Relaxed structures: amorphous SiO2/HfO2 with an oxide layer of 50% Nb and 50% Te

Each slab has the added oxide between SiO2 below and HfO2 above. Learned potentials melted, quenched and relaxed it. DFT then relaxed only its middle, for up to 12 steps.

A slab (Hf24Nb4O114Si24Te4), relaxed in r2SCAN:
170
Lattice="10.5 0 0 0 10.5 0 0 0 30" pbc="T T F"
O 7.371 4.934 5.344
O 4.651 5.591 5.316
O 6.246 7.569 5.531
O 1.428 1.684 5.592
O 9.384 2.866 5.586
O 2.756 3.813 5.553
Si 6.162 5.963 5.834
O 9.777 0.232 5.856
O 4.251 1.66 6.018
Si 3.29 5.213 6.135
O 2.093 6.323 6.147
Si 10.389 1.69 6.16
Si 2.782 2.344 6.24
O 6.855 2.518 6.196
Si 8.045 3.649 6.173
O 6.211 10.37 6.157
O 8.3 8.687 6.304
O 0.492 8.458 6.494
Si 6.706 8.83 6.477
Si 5.757 1.38 6.632
Si 9.676 9.382 6.74
Si 1.117 7.121 7.186
O 6.214 5.723 7.439
O 8.59 4.231 7.613
O 3.717 4.89 7.665
O 10.267 6.33 7.672
O 10.495 1.789 7.792
O 2.528 2.356 7.859
O 6.161 8.542 7.974
O 5.701 1.542 8.244
O 9.468 9.701 8.31
Si 9.78 4.975 8.438
O 0.676 4.146 8.476
Si 5.046 5.304 8.471
O 2.06 7.514 8.457
Si 1.121 2.605 8.633
O 5.454 4.01 9.34
Si 5.222 8.269 9.273
O 3.814 9.111 9.269
O 4.862 6.666 9.35
Si 5.791 2.433 9.561
Si 2.359 8.511 9.664
Si 10.004 9.548 9.84
O 1.132 9.551 9.759
O 9.286 5.211 9.954
O 1.403 2.299 10.164
O 7.261 2.382 10.266
O 9.318 8.18 10.449
O 4.744 1.729 10.583
O 5.917 8.761 10.653
O 9.665 0.216 10.928
O 2.389 7.708 11.068
Si 9.646 4.912 11.507
Si 1.684 3.061 11.563
O 0.667 4.341 11.659
Si 7.476 2.652 11.86
O 3.268 3.406 11.864
Si 8.755 7.739 11.924
Si 4.518 2.336 12.061
O 8.531 3.872 12.071
O 7.224 7.297 12.226
Si 5.843 8.172 12.186
O 9.591 6.357 12.299
O 4.649 7.054 12.274
Si 9.208 0.174 12.506
O 5.979 3.026 12.455
Si 3.1 7.436 12.483
O 8.029 1.306 12.589
O 1.317 1.946 12.632
O 8.829 9.109 12.797
O 4.196 1.255 13.215
O 2.313 6.2 13.218
O 5.533 9.279 13.335
O 2.996 8.728 13.442
O 10.194 0.431 13.763
O 0.419 7.994 14.428
Nb 3.925 10.124 14.364
Nb 0.944 2.056 14.493
O 10.326 3.408 14.564
Te 1.064 6.259 14.641
O 2.203 0.2 14.763
O 2.503 3.168 15.024
Te 4.351 3.225 15.303
Nb 0.246 9.689 15.532
O 4.527 1.4 15.878
O 5.274 6.679 15.922
O 2.324 6.576 15.953
O 0.241 1.147 16.096
O 4.136 9.343 16.168
O 9.161 9.465 16.32
Te 7.077 6.781 16.375
Te 8.916 2.32 16.641
O 4.168 4.217 16.832
O 6.927 8.535 16.902
O 1.226 9.095 16.925
Hf 3.706 7.484 17.075
O 7.646 3.759 17.23
O 7.898 1.067 17.599
Hf 4.307 0.583 17.782
O 10.177 3.087 17.849
O 7.251 6.229 18.16
Hf 8.134 9.575 18.207
O 4.628 2.276 18.546
O 4.665 6.487 18.565
O 5.891 10.19 18.573
O 2.46 0.469 18.652
O 2.856 8.332 18.7
O 9.89 0.182 18.799
O 2.355 5.528 18.767
O 9.641 8.231 18.84
Hf 4.213 4.293 18.894
O 9.674 5.397 18.92
Nb 7.95 4.369 19
Hf 0.982 9.357 19.021
Hf 0.868 4.176 19.303
O 6.131 4.456 19.553
O 2.739 3.324 19.821
O 7.192 8.268 19.866
O 8.41 2.916 20.009
Hf 6.052 6.584 20.173
Hf 2.896 6.965 20.277
Hf 9.521 1.298 20.406
Hf 2.49 1.453 20.439
Hf 9.73 6.845 20.352
O 0.604 2.553 20.452
O 1.047 7.91 20.462
Hf 5.906 9.742 20.497
O 4.671 8.084 20.675
O 0.91 0.101 20.845
O 7.813 0.132 20.824
O 7.933 5.742 20.774
O 4.207 0.318 20.87
O 0.725 5.429 20.887
O 4.24 5.464 20.852
O 2.573 1.458 22.527
O 6.067 1.457 22.521
O 9.576 1.46 22.519
O 2.573 6.707 22.523
O 6.07 6.708 22.523
O 9.574 6.711 22.521
O 2.571 4.185 22.717
O 6.068 4.186 22.712
O 9.57 4.188 22.714
O 2.574 9.434 22.715
O 6.069 9.436 22.719
O 9.573 9.44 22.715
Hf 0.824 0.056 23.008
Hf 4.321 0.054 23.012
Hf 7.821 0.053 23.006
Hf 0.82 5.305 23.007
Hf 4.32 5.306 23.008
Hf 7.82 5.305 23.006
Hf 2.571 2.72 24.109
Hf 6.069 2.719 24.102
Hf 9.57 2.719 24.102
Hf 2.571 7.97 24.106
Hf 6.071 7.969 24.107
Hf 9.572 7.972 24.103
O 0.821 1.43 24.478
O 4.322 1.431 24.481
O 7.822 1.43 24.472
O 0.818 3.871 24.532
O 4.321 3.872 24.534
O 7.818 3.869 24.528
O 0.821 6.682 24.475
O 4.32 6.68 24.478
O 7.822 6.68 24.475
O 0.821 9.123 24.533
O 4.319 9.121 24.539
O 7.821 9.121 24.532

A slab (Hf24Nb4O114Si24Te4), relaxed in r2SCAN:
170
Lattice="10.5 0 0 0 10.5 0 0 0 30" pbc="T T F"
O 0.847 8.879 5.199
O 0.932 1.259 5.415
O 0.265 6.257 5.526
O 2.784 7.264 5.542
Si 1.23 7.497 5.969
O 1.045 3.868 6.12
Si 0.783 10.255 6.05
O 8.918 4.305 6.188
O 5.348 8.243 6.152
O 4.71 5.647 6.279
Si 10.377 4.962 6.433
Si 4.135 7.156 6.398
Si 1.398 2.364 6.544
O 9.794 10.191 6.647
O 8.168 1.87 6.77
O 2.973 2.084 6.845
O 4.761 0.127 6.936
O 6.418 3.913 6.966
Si 7.937 3.423 7.143
O 2.071 10.156 7.069
Si 5.804 9.42 7.22
O 7.31 9.97 7.151
Si 8.584 0.428 7.394
Si 3.33 0.616 7.475
Si 5.347 4.935 7.595
O 1.03 7.616 7.599
O 0.608 2.029 7.925
O 10.328 5.417 7.995
O 3.703 7.353 7.957
O 4.253 4.157 8.504
O 5.888 6.121 8.617
O 8.192 3.64 8.717
O 5.713 8.797 8.723
Si 0.256 6.779 8.764
O 9.165 0.664 8.915
Si 4.938 7.411 9.014
O 3.46 0.611 9.082
O 9.403 7.523 9.24
Si 10.335 1.667 9.37
O 2.049 9.201 9.914
O 6.273 2.845 10.007
Si 4.853 3.619 9.997
O 1.226 6.746 10.072
Si 2.428 0.226 10.251
O 1.081 1.142 10.273
Si 7.91 3.198 10.252
O 9.461 2.565 10.442
O 4.258 7.211 10.469
O 3.549 2.814 10.629
Si 9.145 7.902 10.802
Si 1.417 8.127 10.928
O 7.85 8.797 10.877
O 5.054 4.845 11.051
O 10.46 8.678 11.371
O 7.872 4.239 11.495
Si 4.072 6.02 11.546
O 9.168 6.501 11.632
O 6.997 0.757 11.738
O 2.603 5.306 11.714
O 2.992 0.268 11.795
Te 2.386 3.427 12.012
Si 7.105 9.746 12.001
O 5.734 8.775 12.249
O 2.332 8.119 12.269
Si 8.26 5.473 12.459
O 6.965 6.327 12.908
O 4.468 6.593 13.018
Si 5.842 7.456 13.169
O 3.512 3.295 13.422
O 7.926 9.283 13.402
Nb 2.651 9.7 13.364
O 9.039 4.955 13.799
O 1.294 0.312 13.998
O 3.961 9.828 14.636
O 6.042 7.974 14.709
O 1.44 8.505 14.734
Si 7.416 8.946 14.871
O 9.333 0.297 15.063
Te 4.313 4.499 15.215
O 2.698 5.523 15.292
Si 9.129 4.612 15.386
O 9.11 2.936 15.469
O 8.454 8.076 15.736
Nb 0.595 10.097 15.712
O 6.75 10.165 15.757
O 3.467 2.971 15.955
O 0.002 5.071 16.132
Nb 1.894 7.095 16.102
O 7.901 5.248 16.222
Te 8.429 1.369 16.307
O 3.413 7.925 16.411
Hf 4.872 9.447 16.509
O 1.992 0.423 16.579
O 5.002 4.883 16.927
O 0.488 8.568 16.913
Hf 7.813 6.98 17.259
O 6.022 7.947 17.316
O 9.926 0.696 17.372
O 4.735 0.806 17.385
Nb 3.054 1.932 17.48
O 1.388 2.871 17.777
O 1.417 6.496 17.84
Hf 0.331 4.624 18.198
O 9.419 6.094 18.632
O 8.608 8.37 18.583
O 3.932 9.237 18.607
O 4.179 2.896 18.687
O 9.544 3.045 18.75
O 4.084 6.395 18.924
Hf 0.208 7.991 18.935
Hf 5.216 4.654 18.953
O 6.408 9.943 19.044
Hf 0.416 1.359 19.061
O 6.736 6.139 19.109
O 2.416 1.058 19.206
Hf 5.384 7.952 19.319
Hf 5.506 1.317 19.401
O 6.63 3.171 19.362
O 0.706 9.879 19.427
O 1.413 4.878 19.843
O 1.812 7.844 20.198
Hf 2.819 9.711 20.244
Te 7.967 9.752 20.244
Hf 8.358 2.822 20.412
Hf 8.329 6.464 20.428
Hf 2.816 6.104 20.463
O 7.152 1.095 20.66
O 4.349 0.718 20.805
O 9.821 1.388 20.759
O 4.408 4.754 20.82
O 9.694 7.852 20.84
O 6.974 8.158 20.765
O 9.056 4.642 20.901
O 4.197 8.139 20.928
O 3.056 2.832 22.518
O 8.303 2.83 22.514
O 3.051 6.324 22.52
O 8.3 6.324 22.521
O 3.054 9.823 22.521
O 8.303 9.821 22.519
O 0.329 2.826 22.714
O 5.58 2.825 22.71
O 0.326 6.325 22.723
O 5.577 6.324 22.717
O 0.328 9.823 22.717
O 5.578 9.824 22.714
Hf 4.466 1.075 23.003
Hf 9.717 1.075 23.001
Hf 4.463 4.574 23.002
Hf 9.713 4.575 23.007
Hf 4.463 8.072 23.004
Hf 9.714 8.074 23.01
Hf 1.801 2.825 24.102
Hf 7.05 2.825 24.098
Hf 1.8 6.323 24.106
Hf 7.048 6.323 24.105
Hf 1.799 9.823 24.105
Hf 7.049 9.823 24.102
O 0.653 1.075 24.528
O 3.094 1.077 24.473
O 5.903 1.076 24.527
O 8.342 1.077 24.468
O 0.651 4.573 24.534
O 3.092 4.574 24.476
O 5.901 4.573 24.527
O 8.342 4.573 24.478
O 0.651 8.076 24.537
O 3.091 8.074 24.475
O 5.901 8.075 24.53
O 8.341 8.074 24.48
